Relaxed structures from a DFT study of an O vacancy near the interface of amorphous HfO2 on amorphous InGaZnO4

They can include metastable forms and reference structures, such as a clean host or a free molecule. Learned potentials proposed many of the starting structures, and made any amorphous part.

A reaction's end (Ga20HHf40In20O159Zn20, charge +1), relaxed in r2SCAN:
260
Lattice="11 0 0 0 11 0 0 0 26.3517" pbc="T T T"
O 7.854 1.069 0.065
O 6.015 8.422 0.136
In 1.694 9.329 0.242
O 4.365 5.698 0.441
O 5.161 0.117 0.46
Ga 0.819 4.362 0.702
O 3.398 8.269 0.676
O 10.305 5.593 0.836
In 9.52 2.161 0.896
Zn 5.2 2.05 1.018
O 0.172 7.952 1.173
O 7.607 9.802 1.547
Zn 6.93 7.528 1.624
O 7.125 5.451 1.75
In 4.801 9.605 1.808
In 1.847 1.054 1.908
In 9.669 9.574 1.897
O 0.732 10.288 1.873
O 0.709 2.857 1.968
O 1.781 5.401 1.971
Zn 7.245 0.636 2.057
O 3.615 2.175 2.2
Ga 8.967 5.529 2.179
In 3.615 6.596 2.178
O 6.599 2.462 2.356
O 8.712 7.459 2.385
O 9.182 3.687 2.632
Ga 0.641 6.807 2.553
O 9.249 0.866 2.654
O 5.285 7.796 2.8
O 3.185 10.473 2.846
Zn 2.879 3.803 2.854
Zn 6.138 4.226 2.989
O 2.007 7.809 3.232
O 5.8 10.932 3.382
O 4.421 4.893 3.48
O 10.392 5.945 3.649
Ga 1.619 9.636 3.603
Zn 4.179 0.997 3.74
In 0.032 3.853 3.772
Zn 8.122 2.487 3.856
O 10.323 9.303 3.959
O 1.231 0.643 4.109
O 1.914 4.006 4.543
In 10.196 0.407 4.608
In 9.06 7.622 4.557
O 7.401 6.127 4.832
In 5.729 7.401 4.778
Ga 6.817 10.497 4.815
O 7.294 8.783 4.95
O 6.726 3.343 4.998
O 8.162 0.759 5.224
O 10.156 2.66 5.199
O 3.777 6.736 5.178
O 3.725 1.851 5.432
O 2.104 9.471 5.453
In 3.561 4.679 5.565
In 2.018 0.651 6.126
Zn 5.478 2.165 6.067
Ga 7.125 4.792 6.062
Ga 2.977 8.028 6.169
O 5.929 0.148 6.302
O 9.904 7.539 6.477
O 10.976 10.814 6.516
O 4.772 8.54 6.684
Zn 0.33 8.863 6.779
Ga 10.652 3.105 6.925
O 5.463 5.128 6.864
Ga 7.819 1.002 7.092
O 0.109 4.812 7.412
O 8.402 4.849 7.376
O 1.801 7.523 7.449
Ga 4.867 10.211 7.486
O 1.034 1.986 7.598
O 3.033 4.42 7.596
Ga 9.762 6.1 7.569
O 6.556 2.251 7.704
Zn 5.535 7.064 7.702
O 9.265 2.179 7.802
O 3.123 10.745 7.792
O 8.551 10.624 8.045
Zn 1.698 5.753 8.23
In 10.48 0.479 8.527
O 7.214 7.339 8.571
Ga 4.697 4.566 8.654
Zn 2.257 2.915 8.763
O 0.52 9.52 8.786
In 7.898 3.436 8.972
O 5.82 10.455 9.004
O 4.473 6.399 9.167
In 7.613 9.237 9.21
O 10.265 6.648 9.333
Ga 2.315 9.889 9.276
Zn 5.513 1.438 9.424
O 4.142 2.876 9.408
O 6.312 4.625 9.713
Ga 10.881 8.304 10.044
O 3.675 8.841 9.951
O 2.168 5.64 10.176
O 7.048 2.103 10.439
O 1.859 0.178 10.454
O 9.896 0.95 10.507
In 6.435 6.624 10.464
O 1.521 2.84 10.611
O 9.149 3.92 10.556
Ga 3.254 7.088 10.555
O 9.267 9.012 10.576
Ga 9.682 5.655 10.8
H 3.989 3.76 10.918
O 6.523 8.793 11.027
O 1.368 8.102 11.116
Ga 4.925 9.79 11.058
O 4.867 0.625 11.152
In 8.074 0.658 11.437
In 3.088 1.595 11.374
Ga 1.726 4.423 11.527
Zn 0.34 0.256 11.596
O 8.229 6.399 11.632
O 3.645 3.886 11.843
O 4.702 6.643 11.83
Zn 6.693 3.404 11.942
O 0.013 5.088 11.93
In 9.871 3.102 12.372
In 8.762 8.556 12.595
Ga 4.961 5.003 12.696
O 10.836 9.736 12.72
O 4.323 9.331 12.758
O 7.932 2.204 12.982
Ga 0.994 8.248 12.982
O 7.925 10.537 13.122
O 10.926 1.514 13.158
O 2.748 0.937 13.322
O 1.473 3.851 13.438
O 2.031 6.64 13.394
O 10.403 7.269 13.364
Zn 5.638 8.17 13.426
Zn 8.069 5.899 13.686
O 7.378 7.668 13.832
O 9.513 4.483 13.958
Hf 0.336 5.571 14.086
Zn 3.381 10.239 14.127
Zn 10.387 10.794 14.176
Hf 1.585 2.112 14.418
O 4.365 5.395 14.471
Hf 7.502 0.945 14.733
O 1.885 8.815 14.654
O 5.736 2.238 15.14
Hf 3.041 7.041 15.15
O 7.334 5.01 15.335
O 4.777 8.084 15.267
Hf 5.592 4.189 15.504
O 9.056 10.911 15.531
O 0.781 0.305 15.556
O 8.583 2.347 15.781
O 3.03 2.611 15.822
O 0.257 2.828 15.842
O 1.749 5.548 15.811
O 10.279 5.982 15.844
O 6.144 10.814 15.784
O 3.443 10.619 16.042
Hf 9.178 4.282 16.128
Hf 4.567 1.189 16.552
Hf 10.168 1.232 16.691
Hf 1.359 9.664 16.689
Hf 5.809 9.002 16.751
O 7.508 8.065 16.944
O 2.417 7.803 17.046
O 10.818 8.251 17.118
Hf 1.795 3.36 17.406
O 5.386 4.388 17.404
Hf 0.616 6.386 17.396
O 10.86 4.298 17.623
O 8.247 4.739 17.845
O 5.068 7.42 17.942
O 10.45 10.592 17.883
O 5.854 1.501 18.062
Hf 9.053 8.802 18.133
O 3.453 2.297 18.279
Hf 6.716 6.167 18.289
O 2.265 10.232 18.324
O 1.006 1.86 18.407
O 9.314 2.016 18.351
O 2.093 5.142 18.529
O 5.09 9.944 18.502
O 7.948 10.42 18.623
Hf 3.535 8.503 19.016
Hf 5.186 3.223 19.194
O 8.091 7.266 19.245
Hf 9.787 3.846 19.295
O 10.571 6.122 19.277
Hf 9.607 0.457 19.681
Hf 2.515 0.839 19.654
O 1.657 7.776 19.663
Hf 6.283 0.248 19.769
O 5.79 5.327 19.784
O 9.975 8.89 19.99
O 6.816 2.544 20.191
Hf 1.37 5.774 20.346
O 4.53 1.279 20.37
O 8.553 4.844 20.476
O 0.477 0.197 20.587
O 2.956 9.945 20.609
O 0.41 4.025 20.655
O 4.237 7.621 20.676
O 9.637 2.268 20.797
O 4.115 3.834 20.802
Hf 9.253 6.738 20.906
O 8.068 0.203 20.977
Hf 0.779 9.136 21.029
O 2.229 2.006 21.343
O 5.955 9.919 21.448
Hf 4.645 5.726 21.624
O 0.156 7.023 21.735
Hf 7.552 3.567 21.764
Hf 0.349 2.264 21.883
O 7.902 7.836 21.894
O 2.519 5.926 21.976
Hf 4.096 2.336 22.316
O 6.485 5.2 22.32
Hf 4.151 9.231 22.259
Hf 7.865 9.789 22.426
O 2.054 8.69 22.601
O 10.052 9.565 22.569
O 3.996 0.235 22.837
O 8.934 5.595 22.829
O 6.135 2.445 22.875
O 5.055 7.387 23.1
O 4.119 4.294 23.217
O 8.687 2.893 23.309
O 0.574 0.829 23.446
Hf 1.514 6.955 23.443
O 0.388 3.422 23.514
Hf 7.234 6.718 23.566
O 8.487 0.102 24.04
O 7.201 8.764 24.137
O 3.225 2.131 24.294
Hf 9.644 4.447 24.378
Hf 10.374 10.424 24.378
O 3.942 9.276 24.51
O 6.094 0.32 24.563
Hf 7.26 2.025 24.599
O 0.081 6.031 24.597
O 2.936 6.342 24.706
Hf 4.096 0.253 24.869
O 5.883 5.86 24.909
O 0.592 8.637 24.899
Hf 1.169 2.071 24.997
Hf 3.953 4.352 25.177
O 8.493 6.37 25.226
Hf 4.566 7.43 25.31
O 8.178 3.647 25.642
O 5.525 3.072 25.735
Hf 7.247 10.037 25.796
O 10.779 0.802 25.929
O 10.703 3.336 25.912
Hf 10.147 7.293 25.868
O 9.277 9.253 25.924
O 2.215 3.703 26.012
O 2.357 0.39 26.119
Zn 6.757 4.817 26.306

A reaction's end (Ga20HHf40In20O159Zn20, charge +1), relaxed in r2SCAN:
260
Lattice="11 0 0 0 11 0 0 0 26.3517" pbc="T T T"
O 7.912 1.009 0.065
O 6.08 8.368 0.11
In 1.743 9.282 0.267
O 4.398 5.684 0.434
O 5.21 0.062 0.475
Ga 0.873 4.317 0.741
O 3.466 8.242 0.669
O 10.353 5.553 0.829
In 9.54 2.125 0.925
Zn 5.233 2.005 1.01
O 0.228 7.918 1.125
O 7.65 9.758 1.533
Zn 6.986 7.477 1.609
O 7.192 5.411 1.68
In 4.851 9.55 1.83
In 1.891 1.018 1.94
In 9.709 9.529 1.867
O 0.754 10.266 1.871
O 0.786 2.832 2.019
O 1.84 5.364 1.996
Zn 7.268 0.577 2.054
O 3.669 2.131 2.217
Ga 9.009 5.496 2.215
In 3.655 6.575 2.201
O 6.645 2.416 2.34
O 8.8 7.44 2.3
Ga 0.681 6.775 2.511
O 9.242 3.654 2.648
O 9.258 0.851 2.675
O 5.365 7.733 2.791
Zn 2.95 3.751 2.913
Zn 6.197 4.2 2.91
O 3.212 10.424 2.851
O 2.016 7.828 3.147
O 5.856 10.852 3.395
O 4.506 4.875 3.465
O 10.466 5.923 3.634
Ga 1.622 9.608 3.605
Zn 4.234 0.914 3.732
Zn 8.146 2.43 3.83
In 0.107 3.841 3.806
O 10.336 9.286 3.94
O 1.233 0.608 4.112
O 7.652 6 4.511
In 9.118 7.601 4.513
In 10.197 0.376 4.612
O 1.998 3.993 4.604
In 5.777 7.195 4.767
Ga 6.843 10.38 4.843
O 6.773 3.278 4.998
O 3.664 6.813 4.982
O 7.292 8.652 4.999
O 8.171 0.682 5.233
O 10.217 2.635 5.216
O 3.732 1.727 5.4
O 2.045 9.431 5.469
In 3.652 4.798 5.561
Ga 7.267 4.817 5.859
Zn 5.434 2.164 6.031
In 2.01 0.641 6.12
Ga 2.98 8.005 6.153
O 5.971 0.09 6.322
O 5.64 5.591 6.322
O 9.934 7.543 6.46
O 10.955 10.786 6.53
O 4.743 8.48 6.713
Zn 0.382 8.844 6.776
Ga 10.649 3.074 6.952
Ga 7.737 0.983 7.079
O 8.361 4.916 7.342
O 0.085 4.785 7.453
O 1.809 7.461 7.45
Ga 4.863 10.153 7.464
O 3.275 4.5 7.589
Ga 9.779 6.123 7.563
O 0.996 1.947 7.66
O 6.458 2.261 7.666
Zn 5.54 6.967 7.708
O 3.135 10.748 7.733
O 9.197 2.188 7.766
Zn 1.75 5.63 8.108
O 8.47 10.632 8.094
In 10.393 0.448 8.501
O 7.189 7.292 8.65
In 7.797 3.492 8.844
O 0.586 9.604 8.865
O 5.743 10.424 9.03
Zn 1.995 2.31 9.23
Ga 4.206 4.534 9.246
In 7.55 9.208 9.234
O 4.492 6.462 9.253
O 10.233 6.718 9.313
Ga 2.377 10.024 9.285
Zn 5.49 1.399 9.41
O 3.916 2.679 9.586
O 6.111 4.497 9.902
O 3.644 8.915 10.008
O 2.421 5.389 10.133
Ga 10.882 8.365 10.059
O 7.181 1.968 10.204
O 2.162 0.497 10.335
O 10.068 1.013 10.502
In 6.304 6.616 10.495
Ga 3.149 7.147 10.549
O 8.959 3.999 10.564
O 9.262 9.092 10.588
Ga 9.631 5.704 10.744
O 1.212 2.788 10.988
O 1.39 7.93 11.04
O 6.492 8.778 11.078
Ga 4.923 9.839 11.111
O 5.123 0.659 11.309
In 8.231 0.662 11.361
Zn 0.656 0.629 11.613
In 3.443 1.794 11.6
Zn 6.87 3.384 11.58
O 8.157 6.455 11.552
Ga 1.727 4.421 11.656
O 0.014 5.228 11.848
O 4.566 6.689 11.9
O 3.474 3.851 12.162
In 10.001 3.15 12.278
In 8.582 8.57 12.543
H 6.003 4.466 12.576
O 0.275 9.972 12.573
O 7.94 2.246 12.841
O 4.205 9.383 12.766
Ga 4.496 5.135 12.891
Ga 1.054 8.338 12.924
O 8.037 10.581 13.068
O 10.357 7.508 13.237
O 10.877 1.615 13.332
O 2.692 0.995 13.355
Zn 7.844 5.888 13.424
O 1.979 6.721 13.414
Zn 5.484 8.155 13.418
O 1.216 3.969 13.614
O 9.408 4.547 13.812
O 7.245 7.673 13.8
Hf 0.14 5.741 14.034
Zn 10.478 10.768 14.07
Zn 3.284 10.296 14.168
Hf 1.578 2.204 14.51
Hf 7.566 1.053 14.644
O 6.948 4.818 14.701
O 4.155 5.39 14.688
O 1.803 8.877 14.743
O 4.709 8.032 15.241
O 5.845 2.339 15.26
Hf 2.885 7.155 15.279
O 9.139 0.039 15.413
O 0.841 0.356 15.584
O 8.673 2.47 15.715
O 3.227 2.558 15.74
O 9.857 6.106 15.655
O 6.3 10.864 15.732
Hf 5.373 4.218 15.796
O 1.404 5.783 15.789
Hf 8.62 4.48 15.851
O 3.715 10.507 16.057
O 0.623 2.832 16.256
Hf 4.692 1.165 16.584
Hf 10.196 1.334 16.637
Hf 5.633 9.14 16.654
Hf 1.219 9.661 16.784
O 7.357 8.2 17.048
O 6.938 4.919 17.129
O 2.465 7.996 17.125
O 10.71 8.173 17.166
Hf 0.103 6.17 17.305
Hf 2.233 3.306 17.509
O 4.349 4.125 17.544
O 9.862 4.495 17.521
O 10.486 10.631 17.779
O 4.946 7.519 17.929
O 5.978 1.603 18.086
Hf 8.993 8.867 18.142
O 3.463 1.847 18.233
O 9.454 1.95 18.395
O 1.697 5.077 18.402
Hf 6.572 6.463 18.363
O 2.171 10.313 18.37
O 5.086 10.066 18.458
O 7.973 10.515 18.645
O 1.099 2.362 18.914
Hf 3.475 8.614 19.018
O 8.216 7.232 19.228
Hf 5.202 3.203 19.258
Hf 10.234 3.638 19.347
O 10.607 6.096 19.35
Hf 9.681 0.387 19.733
O 5.73 5.302 19.713
Hf 6.364 0.312 19.798
Hf 2.556 0.826 19.79
O 1.672 7.852 19.762
O 9.983 9.153 19.942
O 6.862 2.526 20.244
O 8.671 4.615 20.235
Hf 1.414 5.865 20.331
O 4.597 1.331 20.423
O 0.571 0.203 20.648
O 4.276 7.614 20.634
O 3.067 9.976 20.636
O 9.776 2.208 20.848
O 4.054 3.828 20.794
O 0.498 4.132 20.925
Hf 9.279 6.467 20.915
O 8.127 0.218 21.032
Hf 0.744 9.156 21.104
O 6.04 9.868 21.422
O 2.324 1.961 21.515
Hf 4.668 5.717 21.598
O 0.14 7.011 21.732
Hf 7.723 3.53 21.756
O 8.041 7.734 21.881
Hf 0.451 2.252 21.988
O 2.567 5.96 21.971
O 6.554 5.175 22.198
Hf 4.226 9.204 22.255
Hf 4.188 2.337 22.371
Hf 7.947 9.707 22.396
O 2.101 8.685 22.604
O 10.133 9.534 22.58
O 8.957 5.346 22.716
O 4.101 0.21 22.855
O 6.255 2.458 22.899
O 5.127 7.334 23.066
O 4.19 4.284 23.222
O 8.835 2.779 23.322
Hf 1.561 6.947 23.447
O 0.642 0.784 23.509
Hf 7.25 6.652 23.524
O 0.502 3.381 23.627
O 8.534 0.029 24.034
O 7.243 8.707 24.09
O 3.317 2.103 24.345
Hf 9.726 4.365 24.4
Hf 10.424 10.386 24.417
O 4.012 9.226 24.495
O 6.149 0.286 24.577
Hf 7.364 1.952 24.577
O 0.115 5.993 24.561
O 2.974 6.321 24.699
Hf 4.157 0.202 24.882
O 5.925 5.807 24.887
O 0.636 8.597 24.903
Hf 1.243 2.009 25.073
O 8.564 6.286 25.108
Hf 4 4.317 25.192
Hf 4.615 7.385 25.319
O 8.24 3.581 25.627
O 5.574 3.061 25.764
Hf 10.181 7.235 25.849
Hf 7.289 9.982 25.782
O 9.306 9.186 25.904
O 10.817 0.74 25.969
O 10.752 3.272 25.968
O 2.411 0.343 26.136
O 2.27 3.663 26.05
Zn 6.806 4.742 26.269

A reaction's end (Ga20HHf40In20O159Zn20, charge +1), relaxed in r2SCAN:
260
Lattice="11 0 0 0 11 0 0 0 26.3517" pbc="T T T"
O 7.931 1.004 0.076
O 6.113 8.361 0.101
In 1.764 9.279 0.287
O 4.423 5.682 0.435
O 5.22 0.064 0.479
Ga 0.904 4.321 0.742
O 3.499 8.248 0.669
O 10.365 5.544 0.81
In 9.552 2.14 0.94
Zn 5.259 2.004 1.025
O 0.251 7.915 1.13
O 7.662 9.768 1.54
Zn 7.011 7.494 1.617
O 7.212 5.426 1.691
In 4.868 9.575 1.852
In 9.73 9.551 1.874
O 0.779 10.275 1.881
In 1.91 1.035 1.958
O 0.808 2.851 2.024
O 1.863 5.388 1.984
Zn 7.296 0.59 2.085
O 3.691 2.151 2.222
Ga 9.034 5.509 2.215
In 3.677 6.593 2.195
O 8.827 7.457 2.299
O 6.666 2.436 2.358
Ga 0.711 6.793 2.529
O 9.281 0.851 2.674
O 9.257 3.664 2.651
O 5.384 7.755 2.783
Zn 2.98 3.771 2.923
Zn 6.214 4.222 2.937
O 3.229 10.453 2.868
O 2.042 7.857 3.149
O 5.871 10.88 3.417
O 4.52 4.924 3.476
O 10.483 5.936 3.628
Ga 1.636 9.637 3.622
Zn 4.251 0.945 3.756
In 0.124 3.856 3.811
Zn 8.163 2.471 3.872
O 10.357 9.317 3.946
O 1.238 0.665 4.113
O 7.656 6.034 4.507
In 9.124 7.634 4.507
In 10.207 0.407 4.629
O 2.015 4.031 4.593
In 5.786 7.237 4.763
Ga 6.848 10.422 4.882
O 6.772 3.318 5.028
O 3.675 6.895 5.008
O 7.298 8.691 4.995
O 8.181 0.727 5.249
O 10.192 2.685 5.22
O 3.748 1.776 5.412
O 2.06 9.508 5.478
In 3.638 4.879 5.564
Ga 7.266 4.869 5.875
In 2.01 0.716 6.132
Zn 5.439 2.211 6.084
Ga 2.996 8.092 6.185
O 5.641 5.651 6.326
O 5.995 0.147 6.361
O 9.937 7.619 6.441
O 10.969 10.87 6.554
O 4.748 8.588 6.727
Zn 0.374 8.928 6.796
Ga 10.613 3.159 6.956
Ga 7.755 1.045 7.107
O 8.369 4.977 7.34
O 0.089 4.875 7.392
Ga 9.772 6.198 7.54
O 1.797 7.573 7.463
Ga 4.876 10.238 7.525
O 3.216 4.603 7.575
O 0.97 2.045 7.673
O 6.462 2.297 7.731
Zn 5.589 7.073 7.677
O 9.183 2.259 7.784
O 3.153 10.871 7.76
Zn 1.706 5.751 8.134
O 8.507 10.718 8.136
In 10.407 0.568 8.56
O 7.218 7.409 8.63
In 7.782 3.579 8.897
O 0.574 9.721 8.893
O 5.774 10.521 9.085
Zn 1.974 2.537 9.202
Ga 4.202 4.678 9.181
O 4.479 6.626 9.195
O 10.298 6.81 9.261
In 7.585 9.305 9.285
Ga 2.356 10.189 9.306
Zn 5.48 1.531 9.454
O 3.892 2.833 9.587
O 6.077 4.633 9.73
O 3.615 9.07 10.024
O 2.449 5.54 10.127
Ga 10.887 8.45 10.06
O 2.013 0.668 10.316
O 9.216 4.049 10.345
O 7.138 2.165 10.371
In 6.294 6.684 10.442
Ga 3.178 7.279 10.523
O 10.043 1.156 10.604
O 9.265 9.11 10.62
Ga 9.661 5.782 10.665
O 1.294 3.091 10.974
O 1.387 8.003 11.048
O 6.49 8.85 11.11
Ga 4.934 9.963 11.101
O 4.97 0.794 11.266
O 8.158 6.47 11.455
In 8.198 0.866 11.551
In 3.311 1.973 11.587
Zn 0.632 0.502 11.698
Zn 6.464 3.448 11.713
Ga 1.829 4.756 11.773
O 10.996 5.346 11.842
O 4.56 6.742 11.867
In 10.352 3.182 11.953
O 3.446 3.963 12.304
In 8.481 8.484 12.532
O 0.18 9.915 12.614
Ga 4.828 5.069 12.775
O 4.259 9.487 12.763
Ga 0.97 8.27 12.914
O 7.353 2.122 13.097
O 8.11 10.538 13.104
Zn 7.63 5.65 13.242
O 2.498 1.027 13.263
O 10.68 1.61 13.286
O 1.891 6.538 13.295
O 10.271 7.499 13.295
Zn 5.393 8.07 13.31
O 0.989 3.897 13.62
O 9.232 4.507 13.739
O 7.138 7.449 13.749
H 6.999 3.442 13.987
Hf 10.96 5.697 14.019
Zn 10.202 10.727 14.018
Zn 3.179 10.327 14.053
Hf 1.425 2.168 14.522
O 6.788 4.228 14.57
O 4.236 5.394 14.611
O 1.804 8.744 14.617
Hf 7.379 0.918 14.758
Hf 2.85 7.025 15.156
O 4.642 7.99 15.152
O 0.617 0.283 15.473
O 5.659 2.04 15.492
O 8.95 10.882 15.53
O 3.096 2.88 15.624
O 1.308 5.78 15.746
O 9.736 6.017 15.671
O 6.104 10.565 15.656
O 8.556 2.36 15.759
Hf 4.984 3.936 15.777
Hf 8.53 4.372 15.848
O 3.165 10.701 15.952
O 0.554 2.687 16.345
Hf 10.076 1.198 16.635
Hf 5.774 8.779 16.56
Hf 1.333 9.673 16.68
Hf 4.692 0.714 16.791
O 6.836 4.894 16.925
O 2.565 7.978 17.032
O 7.512 7.992 16.995
O 10.749 8.103 17.156
Hf 0.024 6.099 17.273
Hf 2.192 3.217 17.524
O 9.755 4.409 17.52
O 4.276 4.066 17.627
O 10.486 10.56 17.81
O 5.057 7.381 17.951
Hf 9.056 8.802 18.148
O 4.938 9.973 18.052
O 6.006 1.459 18.193
O 3.448 1.732 18.197
O 9.444 1.87 18.433
O 1.628 4.979 18.366
Hf 6.655 6.289 18.356
O 2.148 10.233 18.385
O 7.967 10.412 18.718
Hf 3.492 8.534 18.943
O 1.108 2.278 18.992
O 8.248 7.154 19.239
Hf 5.202 3.1 19.275
Hf 10.256 3.564 19.338
O 10.615 6.034 19.341
Hf 9.763 0.322 19.75
O 5.811 5.143 19.699
O 1.713 7.781 19.728
Hf 2.567 0.749 19.808
Hf 6.51 0.358 19.93
O 10.01 9.069 19.964
O 8.694 4.546 20.24
O 6.899 2.453 20.294
Hf 1.432 5.806 20.307
O 4.619 1.284 20.435
O 4.326 7.527 20.584
O 3.195 9.904 20.569
O 0.629 0.104 20.671
O 4.062 3.776 20.794
O 9.836 2.151 20.861
O 0.511 4.102 20.933
Hf 9.305 6.408 20.912
O 8.228 0.205 21.095
Hf 0.766 9.062 21.09
O 6.107 9.846 21.411
O 2.354 1.9 21.529
Hf 4.689 5.673 21.585
O 0.176 6.965 21.713
Hf 7.751 3.515 21.794
O 8.086 7.689 21.891
Hf 0.491 2.242 22.004
O 2.589 5.913 21.954
O 6.575 5.151 22.2
Hf 4.278 9.162 22.23
Hf 4.206 2.299 22.386
Hf 8.019 9.654 22.422
O 2.154 8.641 22.569
O 10.174 9.482 22.6
O 8.979 5.297 22.717
O 4.136 0.164 22.847
O 6.275 2.433 22.909
O 5.156 7.304 23.044
O 4.213 4.255 23.223
O 8.85 2.76 23.356
Hf 1.605 6.91 23.438
O 0.666 0.771 23.522
Hf 7.274 6.627 23.525
O 0.53 3.371 23.637
O 7.269 8.68 24.091
O 8.566 10.989 24.054
O 3.344 2.066 24.345
Hf 9.755 4.354 24.425
Hf 10.462 10.37 24.432
O 4.04 9.193 24.482
O 6.173 0.271 24.587
Hf 7.371 1.948 24.61
O 0.147 5.984 24.554
O 3.013 6.297 24.69
Hf 4.179 0.166 24.883
O 5.95 5.789 24.888
O 0.676 8.588 24.907
Hf 1.27 1.99 25.088
O 8.6 6.273 25.098
Hf 4.031 4.309 25.196
Hf 4.648 7.377 25.327
O 8.269 3.575 25.66
O 5.608 3.05 25.765
Hf 10.216 7.23 25.849
Hf 7.322 9.974 25.79
O 9.335 9.173 25.918
O 10.839 0.729 25.981
O 10.785 3.259 25.976
O 2.301 3.654 26.05
O 2.434 0.329 26.137
Zn 6.831 4.741 26.289
